Relaxed point defects in AgVO3 (C2/c)

Each is one defect in a periodic cell, named by the atoms that it adds and removes. Nearby atoms may have rearranged, and its site needn't be the most stable one. Unless it was free, the lattice is the bulk crystal's, which may come from another functional.

Si in place of one V atom (Ag12O36SiV11, charge -1), loosely relaxed in r2SCAN:
60
Lattice="0 -9.9756 0 -9.1767 0 -4.4939 6.8266 -4.9878 -6.1149" pbc="T T T"
O -1.103 -14.246 -9.965
V -0.704 -9.205 -9.54
Ag -2.636 -12.616 -9.186
Ag -2.63 -5.896 -9.21
O -4.539 -4.015 -8.566
O -4.152 -7.521 -8.408
O 0.694 -5.177 -8.213
O -1.645 -9.639 -8.074
O 3.384 -7.426 -7.675
O 3.579 -10.709 -7.552
O -4.426 -10.196 -7.422
V 3.858 -5.887 -7.202
Ag 1.769 -12.528 -7.133
O -1.875 -12.331 -7.108
O -1.782 -5.794 -7.06
Ag 1.89 -9.174 -6.926
O 5.468 -5.913 -6.764
V -0.134 -5.778 -6.756
V -1.456 -10.768 -6.686
Ag -3.471 -4.111 -6.493
O 0.362 -7.346 -6.391
O 0.166 -10.721 -6.262
Ag -3.48 -7.356 -6.292
V -6.833 -5.774 -6.252
V -5.422 -10.816 -6.058
O 5.457 -9.629 -5.777
O -5.21 -5.732 -5.843
O 2.888 -5.372 -5.785
O -4.89 -2.379 -5.643
O 0.053 -4.697 -5.32
O -2.372 -10.251 -5.23
O 2.533 -12.575 -5.102
O 2.946 -9.107 -4.757
O -7.771 -5.373 -4.784
O -5.436 -9.73 -4.645
V 3.033 -4.095 -4.521
Ag 1.15 -7.538 -4.352
V 4.561 -9.085 -4.33
O -2.618 -7.588 -4.274
O -2.54 -4.27 -4.34
Ag 1.158 -10.836 -4.202
V -0.923 -4.185 -3.905
O -7.921 -2.676 -3.933
V -2.155 -9.14 -3.842
Ag -4.309 -6.016 -3.599
Ag -4.2 -2.631 -3.589
O -0.53 -2.611 -3.484
Si -6.385 -9.134 -3.406
O -0.519 -9.149 -3.438
O 2.107 -4.541 -3.051
O -5.883 -7.673 -2.999
O -5.907 -4.271 -3.014
O -0.704 -5.288 -2.502
O -3.09 -9.69 -2.43
O 1.933 -7.3 -2.314
O 2.198 -10.934 -2.167
Ag 0.383 -2.317 -1.465
Ag 0.455 -9.076 -1.425
V -1.624 -5.782 -1.04
O -1.214 -7.339 -0.597

Si in place of one V atom (Ag12O36SiV11, charge +1, atomic moments summing to 1.9 μB), loosely relaxed in r2SCAN:
60
Lattice="0 -9.9756 0 -9.1767 0 -4.4939 6.8266 -4.9878 -6.1149" pbc="T T T"
O -1.182 -7.808 -10.001
V -0.699 -9.339 -9.525
Ag -2.675 -6.085 -9.225
Ag -2.642 -13.222 -9.096
O -4.176 -7.788 -8.46
O -4.596 -3.755 -8.399
O 0.623 -4.788 -8.23
O -1.657 -9.869 -8.102
O 3.595 -11.015 -7.588
O 3.404 -7.291 -7.574
O -4.631 -10.369 -7.408
V 3.955 -5.768 -7.155
O -1.864 -5.719 -7.219
O -1.952 -12.472 -7.007
Ag 1.802 -12.503 -7.037
Ag 1.923 -9.205 -6.986
V -0.226 -5.598 -6.854
V -1.446 -10.915 -6.67
O 5.567 -5.861 -6.695
O 0.396 -7.124 -6.589
Ag -3.427 -7.466 -6.386
O 0.202 -10.918 -6.326
V -6.788 -5.798 -6.321
Ag -3.612 -3.994 -6.284
O -5.144 -5.767 -5.965
V -5.563 -10.751 -5.949
O 5.427 -9.983 -5.753
O 2.975 -5.151 -5.774
O -5.142 -2.307 -5.431
O -0.11 -4.656 -5.327
O -2.274 -10.275 -5.21
O 2.428 -12.444 -5.007
O 2.88 -9.256 -4.891
O -7.665 -5.478 -4.808
O -5.292 -9.537 -4.65
Ag 1.232 -7.489 -4.584
V 4.476 -9.323 -4.381
O -2.473 -7.606 -4.379
V 3.011 -3.951 -4.447
O -2.679 -4.297 -4.167
Ag 1.054 -10.871 -4.103
O -7.679 -8.602 -4.063
V -2.039 -9.135 -3.861
Ag -4.156 -5.943 -3.769
V -1.019 -4.221 -3.845
Si -6.183 -8.834 -3.471
O -0.385 -9.161 -3.44
O -0.616 -2.662 -3.396
Ag -4.328 -2.493 -3.421
O -5.487 -7.457 -2.961
O 2.08 -4.484 -3.027
O -5.912 -4.313 -2.946
O 1.985 -7.272 -2.511
O -0.715 -5.366 -2.496
O -2.986 -9.631 -2.437
O 1.97 -10.735 -1.872
Ag 0.606 -8.956 -1.475
Ag 0.364 -2.538 -1.434
V -1.596 -6.03 -1.086
O -1.094 -7.597 -0.751

Si in place of one V atom (Ag12O36SiV11, atomic moments summing to 0.9 μB), loosely relaxed in r2SCAN:
60
Lattice="0 -9.9756 0 -9.1767 0 -4.4939 6.8266 -4.9878 -6.1149" pbc="T T T"
V -0.719 -9.351 -9.56
Ag -2.702 -13.304 -9.156
Ag -2.622 -6.13 -9.232
O -4.182 -7.733 -8.396
O -4.64 -3.684 -8.4
O 0.699 -4.893 -8.209
O -1.669 -9.862 -8.131
O 3.54 -10.833 -7.573
O 3.447 -7.318 -7.544
O -4.529 -10.367 -7.397
O -1.815 -5.76 -7.202
V 3.968 -5.776 -7.144
O -1.862 -12.464 -6.986
Ag 1.739 -12.473 -7.041
Ag 1.904 -9.17 -6.963
V -0.177 -5.66 -6.843
V -1.442 -10.885 -6.675
O 5.586 -5.842 -6.704
O 0.41 -7.207 -6.563
Ag -3.546 -4.021 -6.361
O 0.195 -10.789 -6.296
Ag -3.457 -7.418 -6.327
V -6.809 -5.783 -6.343
O -5.168 -5.718 -6
V -5.473 -10.794 -5.945
O 2.995 -5.171 -5.758
O 5.428 -9.865 -5.749
O -5.012 -2.34 -5.415
O -0.068 -4.699 -5.328
O -2.323 -10.277 -5.231
O 2.379 -12.437 -5.01
O 2.9 -9.253 -4.792
O -7.701 -5.491 -4.835
O -5.286 -9.569 -4.644
Ag 1.215 -7.496 -4.549
V 2.98 -3.932 -4.46
O -2.493 -7.587 -4.354
V 4.508 -9.283 -4.33
O -2.664 -4.344 -4.224
Ag 1.081 -10.805 -4.081
O -7.708 -8.793 -3.975
V -2.083 -9.141 -3.876
V -1.012 -4.233 -3.874
O -8.016 -2.829 -3.938
Ag -4.181 -5.959 -3.751
O -0.437 -9.169 -3.492
O -0.642 -2.659 -3.452
Si -6.199 -8.895 -3.443
Ag -4.276 -2.547 -3.386
O -5.549 -7.487 -2.985
O 2.038 -4.474 -3.047
O -5.932 -4.324 -3
O 1.98 -7.276 -2.504
O -0.729 -5.346 -2.502
O -2.993 -9.654 -2.427
O 2.095 -10.835 -1.922
Ag 0.569 -8.948 -1.493
Ag 0.377 -2.474 -1.505
V -1.654 -5.931 -1.069
O -1.244 -7.501 -0.718
